Relaxed structures: P-3m1 Ta2C(01-11) on Pnma SrHfO3(010)

6 cells of Ta2C(01-11) on 3 of SrHfO3(010), with [1-213] along [001]; the film is strained by +0.4% and −4.9% in the plane and +1.8% along its normal. The learned potential PET-MAD placed the film on the substrate, for up to three pairs of terminations. DFT then relaxed up to 6 Å on each side of the interface, with the rest of the substrate held and the rest of the film rigid, and the same atoms of each slab alone.

The strained slab of P-3m1 Ta2C(01-11) alone (30 C and 60 Ta atoms), relaxed in r2SCAN+rVV10:
90
Lattice="5.7614 0 0 0 17.337 0 0 0 23.04" pbc="T T F"
Ta 4.006 0.992 6.65
C 4.939 2.868 6.613
Ta 3.046 3.882 6.65
C 3.979 5.758 6.613
Ta 2.085 6.771 6.65
C 3.018 8.647 6.613
Ta 1.125 9.661 6.65
C 2.058 11.537 6.613
Ta 0.165 12.55 6.65
C 1.098 14.426 6.613
Ta 4.966 15.44 6.65
C 0.138 17.316 6.613
Ta 1.049 1.855 6.977
Ta 0.088 4.744 6.977
Ta 4.89 7.634 6.977
Ta 3.929 10.523 6.977
Ta 2.969 13.413 6.977
Ta 2.009 16.302 6.977
Ta 4.696 2.812 8.936
Ta 3.736 5.702 8.936
Ta 2.775 8.591 8.936
Ta 1.815 11.481 8.936
Ta 0.855 14.37 8.936
Ta 5.656 17.26 8.936
C 0.86 1.796 9.129
C 5.662 4.686 9.129
C 4.701 7.575 9.129
C 3.741 10.465 9.129
C 2.781 13.354 9.129
C 1.821 16.244 9.129
Ta 2.787 0.784 9.337
Ta 1.827 3.674 9.337
Ta 0.866 6.563 9.337
Ta 5.667 9.452 9.337
Ta 4.707 12.342 9.337
Ta 3.747 15.231 9.337
Ta 0.594 1.728 11.296
Ta 5.395 4.618 11.296
Ta 4.435 7.507 11.296
Ta 3.475 10.397 11.296
Ta 2.514 13.286 11.296
Ta 1.554 16.176 11.296
C 2.532 0.7 11.518
C 1.572 3.59 11.518
C 0.612 6.479 11.518
C 5.413 9.369 11.518
C 4.452 12.258 11.518
C 3.492 15.148 11.518
Ta 3.511 2.562 11.741
Ta 2.55 5.451 11.741
Ta 1.59 8.341 11.741
Ta 0.63 11.23 11.741
Ta 5.431 14.12 11.741
Ta 4.471 17.009 11.741
Ta 2.285 0.597 13.72
Ta 1.325 3.486 13.72
Ta 0.365 6.376 13.72
Ta 5.166 9.265 13.72
Ta 4.206 12.155 13.72
Ta 3.245 15.044 13.72
C 3.246 2.481 13.926
C 2.286 5.37 13.926
C 1.326 8.26 13.926
C 0.365 11.149 13.926
C 5.167 14.039 13.926
C 4.206 16.928 13.926
Ta 5.169 1.472 14.073
Ta 4.209 4.361 14.073
Ta 3.248 7.251 14.073
Ta 2.288 10.14 14.073
Ta 1.328 13.03 14.073
Ta 0.368 15.919 14.073
Ta 3.096 2.433 16.054
Ta 2.136 5.323 16.054
Ta 1.176 8.212 16.054
Ta 0.216 11.102 16.054
Ta 5.017 13.991 16.054
Ta 4.056 16.881 16.054
Ta 1.061 0.416 16.361
C 4.972 1.429 16.386
Ta 0.1 3.306 16.361
C 4.012 4.319 16.386
Ta 4.902 6.195 16.361
C 3.051 7.208 16.386
Ta 3.941 9.085 16.361
C 2.091 10.098 16.386
Ta 2.981 11.974 16.361
C 1.131 12.987 16.386
Ta 2.021 14.864 16.361
C 0.171 15.877 16.386

The interface (30 C, 30 Hf, 90 O, 30 Sr and 60 Ta atoms), relaxed in r2SCAN+rVV10:
240
Lattice="5.7614 0 0 0 17.337 0 0 0 44.8" pbc="T T F"
O 4.234 1.351 6.981
O 4.414 4.239 6.974
O 4.234 7.13 6.981
O 4.414 10.018 6.974
O 4.234 12.909 6.981
O 4.414 15.797 6.974
Hf 5.706 0.008 7.231
Hf 2.937 2.899 7.231
Hf 5.706 5.787 7.231
Hf 2.937 8.678 7.231
Hf 5.706 11.566 7.231
Hf 2.937 14.457 7.231
O 1.383 1.493 7.412
O 1.503 4.384 7.412
O 1.383 7.272 7.412
O 1.503 10.163 7.412
O 1.383 13.051 7.412
O 1.503 15.942 7.412
Sr 2.836 0.076 9.044
Sr 0.044 2.965 9.041
Sr 2.836 5.855 9.044
Sr 0.044 8.744 9.041
Sr 2.836 11.634 9.044
Sr 0.044 14.523 9.041
O 3.25 2.837 9.17
O 5.396 5.722 9.169
O 3.25 8.616 9.17
O 5.396 11.501 9.169
O 3.25 14.395 9.17
O 5.396 17.28 9.169
O 1.238 1.646 10.91
O 1.643 4.537 10.913
O 1.238 7.425 10.91
O 1.643 10.316 10.913
O 1.238 13.204 10.91
O 1.643 16.095 10.913
Hf 2.87 2.878 11.215
Hf 0.008 5.767 11.216
Hf 2.87 8.657 11.215
Hf 0.008 11.546 11.216
Hf 2.87 14.436 11.215
Hf 0.008 17.325 11.216
O 4.139 1.263 11.494
O 4.503 4.152 11.494
O 4.139 7.042 11.494
O 4.503 9.931 11.494
O 4.139 12.821 11.494
O 4.503 15.71 11.494
O 0.393 0.079 13.239
Sr 5.731 2.748 13.239
O 2.488 2.969 13.239
Sr 2.91 5.638 13.239
O 0.393 5.858 13.239
Sr 5.731 8.527 13.239
O 2.488 8.748 13.239
Sr 2.91 11.417 13.239
O 0.393 11.637 13.239
Sr 5.731 14.306 13.239
O 2.488 14.527 13.239
Sr 2.91 17.196 13.239
O 4.139 1.263 14.984
O 4.503 4.152 14.984
O 4.139 7.042 14.984
O 4.503 9.931 14.984
O 4.139 12.821 14.984
O 4.503 15.71 14.984
Hf 0 0 15.276
Hf 2.881 2.89 15.276
Hf 0 5.779 15.276
Hf 2.881 8.668 15.276
Hf 0 11.558 15.276
Hf 2.881 14.447 15.276
O 1.258 1.627 15.567
O 1.622 4.516 15.567
O 1.258 7.406 15.567
O 1.622 10.295 15.567
O 1.258 13.185 15.567
O 1.622 16.074 15.567
Sr 2.851 0.141 17.312
O 3.273 2.81 17.312
Sr 0.03 3.031 17.312
O 5.369 5.7 17.312
Sr 2.851 5.92 17.312
O 3.273 8.589 17.312
Sr 0.03 8.81 17.312
O 5.369 11.479 17.312
Sr 2.851 11.699 17.312
O 3.273 14.368 17.312
Sr 0.03 14.589 17.312
O 5.369 17.258 17.312
O 1.258 1.627 19.057
O 1.622 4.516 19.057
O 1.258 7.406 19.057
O 1.622 10.295 19.057
O 1.258 13.185 19.057
O 1.622 16.074 19.057
Hf 0 0 19.349
Hf 2.881 2.89 19.349
Hf 0 5.779 19.349
Hf 2.881 8.668 19.349
Hf 0 11.558 19.349
Hf 2.881 14.447 19.349
O 4.139 1.263 19.64
O 4.503 4.152 19.64
O 4.139 7.042 19.64
O 4.503 9.931 19.64
O 4.139 12.821 19.64
O 4.503 15.71 19.64
O 2.492 8.75 21.34
O 0.374 0.102 21.359
Sr 5.742 2.717 21.379
O 2.514 2.995 21.432
Sr 2.895 5.624 21.356
O 0.379 5.831 21.404
Sr 5.738 8.538 21.383
Sr 2.917 11.462 21.378
O 0.275 11.647 21.415
Sr 5.748 14.342 21.368
O 2.561 14.383 21.397
Sr 2.91 17.183 21.403
O 4.151 1.272 23.137
O 4.106 7.026 23.089
O 4.47 15.652 23.125
O 4.536 4.137 23.158
O 4.59 9.93 23.321
Hf 5.715 5.793 23.428
Hf 2.861 8.676 23.392
O 1.793 10.43 23.441
Hf 2.934 2.885 23.474
Hf 0.12 11.561 23.47
O 1.097 13.323 23.483
Hf 2.788 14.438 23.452
O 1.696 16.154 23.477
Hf 0.006 17.325 23.471
O 1.175 7.453 23.62
O 4.113 12.792 23.602
O 1.312 1.63 23.763
O 1.619 4.529 23.79
Sr 2.917 0.064 25.332
Sr 2.717 6.122 25.346
O 3.081 8.603 25.346
Sr 5.566 14.56 25.261
Sr 0.191 3.126 25.358
Sr 5.614 8.684 25.389
Sr 3.079 11.345 25.37
O 5.382 16.987 25.359
O 5.236 5.825 25.55
O 3.494 2.757 25.592
O 0.455 11.412 25.633
O 2.512 14.53 25.599
Ta 3.748 2.854 27.616
Ta 0.857 11.53 27.638
Ta 2.128 14.469 27.579
Ta 4.969 5.799 27.658
C 5.752 3.902 28.009
C 1.044 6.823 28.019
C 2.881 12.572 28.008
C 4.794 1.049 28.074
C 1.925 9.728 28.071
C 3.911 15.493 28.072
Ta 2.917 0.031 28.32
Ta 0.046 8.698 28.336
Ta 2.915 7.86 28.394
Ta 0.014 16.516 28.351
Ta 0.892 2.051 28.463
Ta 1.954 4.931 28.459
Ta 3.779 10.729 28.494
Ta 4.829 13.595 28.478
Ta 5.437 4.021 30.284
Ta 2.55 12.692 30.297
Ta 4.531 1.13 30.355
Ta 0.68 6.863 30.351
Ta 1.651 9.8 30.36
Ta 3.555 15.532 30.359
C 5.489 16.585 30.547
C 0.673 2.154 30.574
C 1.643 4.998 30.574
C 2.614 7.917 30.561
C 3.554 10.826 30.59
C 4.519 13.67 30.583
Ta 1.641 0.259 30.808
Ta 2.618 3.134 30.773
Ta 3.599 6.048 30.768
Ta 4.53 8.93 30.821
Ta 5.502 11.808 30.777
Ta 0.716 14.72 30.77
Ta 0.415 2.201 32.73
Ta 1.375 5.091 32.73
Ta 2.335 7.981 32.73
Ta 3.295 10.87 32.73
Ta 4.256 13.759 32.73
Ta 5.216 16.649 32.73
C 1.393 0.34 32.952
C 2.353 3.229 32.952
C 3.313 6.119 32.952
C 4.273 9.008 32.952
C 5.234 11.898 32.952
C 0.432 14.787 32.952
Ta 3.331 1.368 33.175
Ta 4.292 4.258 33.175
Ta 5.252 7.147 33.175
Ta 0.451 10.037 33.175
Ta 1.411 12.926 33.175
Ta 2.371 15.816 33.175
Ta 1.146 0.443 35.153
Ta 2.106 3.333 35.153
Ta 3.066 6.222 35.153
Ta 4.027 9.112 35.153
Ta 4.987 12.001 35.153
Ta 0.186 14.891 35.153
C 3.067 1.449 35.359
C 4.027 4.339 35.359
C 4.987 7.228 35.359
C 0.186 10.118 35.359
C 1.147 13.007 35.359
C 2.107 15.897 35.359
Ta 4.99 2.458 35.507
Ta 0.189 5.348 35.507
Ta 1.149 8.237 35.507
Ta 2.109 11.127 35.507
Ta 3.069 14.016 35.507
Ta 4.029 16.906 35.507
Ta 2.917 1.497 37.488
Ta 3.877 4.386 37.488
Ta 4.837 7.276 37.488
Ta 0.036 10.165 37.488
Ta 0.997 13.055 37.488
Ta 1.957 15.944 37.488
Ta 5.683 0.624 37.795
C 4.793 2.501 37.819
Ta 0.881 3.514 37.795
C 5.753 5.39 37.819
Ta 1.842 6.403 37.795
C 0.952 8.28 37.819
Ta 2.802 9.293 37.795
C 1.912 11.169 37.819
Ta 3.762 12.182 37.795
C 2.872 14.059 37.819
Ta 4.722 15.072 37.795
C 3.832 16.948 37.819
